Relaxed structures: I4/mmm SrO2(001) on Fd-3m C(100)

5 cells of SrO2(001) on 10 of C(100), with [2-10] along [01-2]; the film is strained by +0.8% and +0.8% in the plane and −0.1% along its normal. The learned potential PET-MAD placed the film on the substrate, for up to three pairs of terminations. DFT then relaxed up to 6 Å on each side of the interface, with the rest of the substrate held and the rest of the film rigid, and the same atoms of each slab alone.

The interface (160 C, 20 H, 60 O and 30 Sr atoms), relaxed in r2SCAN+rVV10:
270
Lattice="2.5165 7.5494 0 -7.5494 2.5165 0 0 0 48" pbc="T T F"
H -2.762 1.26 6.726
H -0.246 1.26 6.726
H -5.279 3.776 6.726
H -2.762 3.776 6.726
H -0.246 3.776 6.726
H -5.279 6.292 6.726
H -2.762 6.293 6.726
H -0.246 6.292 6.726
H -5.279 8.809 6.726
H -2.762 8.809 6.726
H -1.362 1.256 7.491
H -6.395 3.772 7.491
H -3.878 3.772 7.491
H -1.362 3.772 7.491
H 1.155 3.772 7.491
H -3.878 6.288 7.491
H -1.362 6.288 7.491
H 1.155 6.288 7.491
H -3.878 8.805 7.491
H -1.362 8.805 7.491
C -2.368 1.259 7.743
C 0.148 1.259 7.743
C -4.884 3.776 7.743
C -2.368 3.775 7.743
C 0.149 3.775 7.743
C -4.884 6.292 7.743
C -2.368 6.292 7.743
C 0.149 6.292 7.743
C -4.884 8.808 7.743
C -2.368 8.808 7.743
C -5.038 2.517 8.578
C -2.522 2.517 8.578
C -0.005 2.517 8.578
C -5.038 5.034 8.578
C -2.522 5.034 8.578
C -0.005 5.033 8.578
C -2.522 7.55 8.578
C -0.005 7.55 8.578
C 2.511 7.55 8.578
C -5.038 7.55 8.578
C -6.293 2.517 9.477
C -3.776 2.517 9.477
C -1.26 2.517 9.477
C -6.293 5.033 9.477
C -3.776 5.033 9.477
C -1.26 5.033 9.477
C 1.257 5.033 9.477
C -3.776 7.55 9.477
C -1.26 7.55 9.477
C 1.257 7.55 9.477
C -3.774 1.258 10.361
C -1.258 1.258 10.361
C -6.291 3.775 10.361
C -3.774 3.775 10.361
C -1.258 3.774 10.361
C 1.259 3.774 10.361
C -3.774 6.291 10.361
C -1.258 6.291 10.361
C 1.259 6.291 10.361
C -3.774 8.807 10.361
C -2.517 1.258 11.249
C 0 1.258 11.249
C -5.033 3.774 11.249
C -2.517 3.774 11.249
C 0 3.774 11.249
C -5.033 6.291 11.249
C -2.517 6.291 11.249
C 0 6.291 11.249
C -5.033 8.807 11.249
C -2.517 8.807 11.249
C 0 0 12.134
C -5.033 2.517 12.134
C -2.517 2.517 12.134
C 0 2.516 12.134
C -5.033 5.033 12.134
C -2.517 5.033 12.134
C 0 5.033 12.134
C -5.033 7.549 12.134
C -2.517 7.549 12.134
C 0 7.549 12.134
C -6.291 2.517 13.024
C -3.775 2.517 13.024
C -1.258 2.517 13.024
C -6.291 5.033 13.024
C -3.775 5.033 13.024
C -1.258 5.033 13.024
C 1.258 5.033 13.024
C -3.775 7.549 13.024
C -1.258 7.549 13.024
C 1.258 7.549 13.024
C -3.775 1.258 13.914
C -1.258 1.258 13.914
C -6.291 3.775 13.914
C -3.775 3.775 13.914
C -1.258 3.775 13.914
C 1.258 3.775 13.914
C -3.775 6.291 13.914
C -1.258 6.291 13.914
C 1.258 6.291 13.914
C -3.775 8.808 13.914
C -2.517 1.258 14.804
C 0 1.258 14.804
C -5.033 3.775 14.804
C -2.517 3.775 14.804
C 0 3.775 14.804
C -5.033 6.291 14.804
C -2.517 6.291 14.804
C 0 6.291 14.804
C -5.033 8.808 14.804
C -2.516 8.808 14.804
C 0 0 15.693
C -5.033 2.517 15.693
C -2.517 2.517 15.693
C 0 2.516 15.693
C -5.033 5.033 15.693
C -2.517 5.033 15.693
C 0 5.033 15.693
C -5.033 7.549 15.693
C -2.517 7.549 15.693
C 0 7.549 15.693
C -6.291 2.517 16.583
C -3.775 2.517 16.583
C -1.258 2.517 16.583
C -6.291 5.033 16.583
C -3.775 5.033 16.583
C -1.258 5.033 16.583
C 1.258 5.033 16.583
C -3.775 7.549 16.583
C -1.258 7.549 16.583
C 1.258 7.549 16.583
C -1.264 1.264 17.482
C -6.289 3.783 17.479
C -3.784 3.772 17.46
C -1.251 3.773 17.476
C 1.251 3.776 17.476
C -3.767 6.295 17.46
C -1.261 6.283 17.48
C 1.266 6.286 17.483
C -3.777 8.812 17.465
C -1.255 8.802 17.466
C -2.523 3.77 18.318
C -5.027 6.296 18.317
C -2.516 8.807 18.33
C -2.527 1.244 18.378
C 0 1.29 18.369
C -5.029 3.772 18.373
C -0.001 3.774 18.422
C -2.522 6.296 18.374
C 0.001 6.261 18.369
C -5.021 8.821 18.379
C -2.542 2.573 19.22
C -2.537 4.965 19.217
C -5.016 5.103 19.219
C -5.01 7.49 19.221
C 0.001 0.104 19.267
C -5.038 2.43 19.253
C -0.003 2.5 19.325
C -0.001 5.051 19.323
C 0.002 7.445 19.27
C -2.514 7.636 19.256
C -6.287 2.528 20.2
C -3.785 2.506 20.185
C -1.319 2.514 20.193
C -6.226 5.042 20.195
C -3.776 5.033 20.168
C -1.318 5.026 20.196
C 1.324 5.032 20.189
C -1.26 7.539 20.204
C 1.26 7.549 20.207
C -3.767 7.56 20.184
C -4.326 3.772 20.849
C -3.224 1.251 20.878
C -1.828 1.251 20.88
C -5.716 3.776 20.878
C -3.239 6.292 20.869
C -1.845 6.289 20.867
C 1.834 6.296 20.878
C -4.32 8.817 20.875
C -1.395 3.766 21.017
C -6.246 6.301 21.018
O -1.717 3.751 22.192
O -6.232 6.324 22.237
O -0.061 0.097 23.327
O -1.115 7.253 23.283
O -4.267 3.248 23.354
Sr -2.011 1.729 24.108
Sr -2.538 5.229 24.21
Sr 1 5.661 24.218
Sr -3.067 8.737 24.219
Sr -6.062 4.757 24.275
O -4.515 6.753 24.591
O -0.516 3.703 24.651
O -0.043 0.235 24.805
O -3.957 3.164 24.81
O -0.992 7.241 24.764
O -2.08 1.668 26.636
O -2.55 5.24 26.642
O 0.965 5.759 26.642
O -3.049 8.779 26.644
O -6.053 4.679 26.65
Sr -0.54 3.706 27.232
Sr -4.561 6.741 27.245
Sr -0.045 0.194 27.423
Sr -4.048 3.214 27.425
Sr -1.044 7.235 27.42
O -2.044 1.702 28.121
O -6.071 4.721 28.121
O -2.548 5.225 28.121
O 0.976 5.728 28.121
O -3.051 8.748 28.121
O -0.031 0.192 29.939
O -4.057 3.212 29.939
O -0.534 3.715 29.939
O -4.561 6.735 29.939
O -1.038 7.238 29.939
Sr -2.044 1.702 30.688
Sr -6.07 4.722 30.688
Sr -2.547 5.225 30.688
Sr 0.976 5.728 30.688
Sr -3.051 8.748 30.688
O -0.031 0.192 31.437
O -4.057 3.212 31.437
O -0.534 3.715 31.437
O -4.561 6.735 31.437
O -1.038 7.238 31.437
O -2.044 1.702 33.255
O -6.071 4.722 33.255
O -2.547 5.225 33.255
O 0.976 5.728 33.255
O -3.051 8.748 33.255
Sr -0.031 0.192 34.004
Sr -4.057 3.212 34.004
Sr -0.534 3.715 34.004
Sr -4.561 6.735 34.004
Sr -1.037 7.238 34.004
O -2.044 1.702 34.754
O -6.071 4.721 34.754
O -2.548 5.225 34.754
O 0.976 5.728 34.754
O -3.051 8.748 34.754
O -0.031 0.192 36.572
O -4.057 3.212 36.572
O -0.534 3.715 36.572
O -4.561 6.735 36.572
O -1.038 7.238 36.572
Sr -2.053 1.702 37.31
Sr -6.079 4.721 37.31
Sr -2.556 5.224 37.31
Sr 0.967 5.728 37.31
Sr -3.059 8.748 37.31
O -0.044 0.195 38.061
O -4.07 3.215 38.061
O -0.547 3.718 38.061
O -4.574 6.738 38.061
O -1.051 7.241 38.061
O -2.048 1.697 39.89
O -6.074 4.717 39.89
O -2.551 5.22 39.89
O 0.972 5.724 39.89
O -3.054 8.743 39.89
Sr -0.038 0.184 40.6
Sr -4.064 3.204 40.6
Sr -0.541 3.707 40.6
Sr -4.567 6.727 40.6
Sr -1.044 7.23 40.6
O -2.052 1.693 41.397
O -6.079 4.713 41.397
O -2.556 5.216 41.397
O 0.968 5.72 41.397
O -3.059 8.739 41.397

The strained slab of I4/mmm SrO2(001) alone (60 O and 30 Sr atoms), relaxed in r2SCAN+rVV10:
90
Lattice="2.5165 7.5494 0 -7.5494 2.5165 0 0 0 32" pbc="T T F"
O -0.235 0.313 6.967
O -4.261 3.333 6.967
O -0.738 3.836 6.967
O -4.764 6.856 6.967
O -1.242 7.359 6.967
Sr -2.247 1.823 7.766
Sr -6.274 4.843 7.766
Sr -2.751 5.346 7.767
Sr 0.772 5.849 7.767
Sr -3.254 8.869 7.766
O -0.234 0.315 8.468
O -4.261 3.334 8.468
O -0.737 3.837 8.468
O -4.764 6.857 8.468
O -1.24 7.36 8.468
O -2.252 1.831 10.291
O -6.278 4.85 10.291
O -2.755 5.354 10.29
O 0.768 5.857 10.29
O -3.258 8.876 10.291
Sr -0.234 0.317 11.027
Sr -4.261 3.337 11.027
Sr -0.738 3.84 11.028
Sr -4.764 6.86 11.027
Sr -1.241 7.363 11.027
O -2.244 1.825 11.775
O -6.27 4.845 11.775
O -2.747 5.348 11.775
O 0.776 5.851 11.775
O -3.25 8.871 11.775
O -0.23 0.315 13.593
O -4.257 3.335 13.593
O -0.734 3.838 13.593
O -4.76 6.858 13.593
O -1.237 7.361 13.593
Sr -2.243 1.825 14.342
Sr -6.27 4.845 14.342
Sr -2.747 5.348 14.342
Sr 0.776 5.851 14.342
Sr -3.25 8.871 14.342
O -0.231 0.315 15.091
O -4.257 3.335 15.091
O -0.734 3.838 15.091
O -4.76 6.858 15.091
O -1.237 7.361 15.091
O -2.244 1.825 16.909
O -6.27 4.845 16.909
O -2.747 5.348 16.909
O 0.776 5.851 16.909
O -3.25 8.871 16.909
Sr -0.23 0.315 17.659
Sr -4.257 3.335 17.659
Sr -0.734 3.838 17.659
Sr -4.76 6.858 17.659
Sr -1.237 7.361 17.659
O -2.244 1.825 18.408
O -6.27 4.845 18.408
O -2.747 5.348 18.408
O 0.776 5.851 18.408
O -3.25 8.871 18.408
O -0.23 0.315 20.226
O -4.257 3.335 20.226
O -0.734 3.838 20.226
O -4.76 6.858 20.226
O -1.237 7.361 20.226
Sr -2.252 1.825 20.965
Sr -6.279 4.844 20.965
Sr -2.756 5.348 20.965
Sr 0.767 5.851 20.965
Sr -3.259 8.871 20.965
O -0.244 0.318 21.716
O -4.27 3.338 21.716
O -0.747 3.841 21.716
O -4.773 6.861 21.716
O -1.25 7.364 21.716
O -2.248 1.82 23.544
O -6.274 4.84 23.544
O -2.751 5.343 23.544
O 0.772 5.847 23.544
O -3.254 8.866 23.544
Sr -0.237 0.307 24.254
Sr -4.263 3.327 24.254
Sr -0.74 3.83 24.254
Sr -4.767 6.85 24.254
Sr -1.244 7.353 24.254
O -2.252 1.817 25.052
O -6.278 4.836 25.052
O -2.755 5.34 25.052
O 0.768 5.843 25.052
O -3.258 8.863 25.052
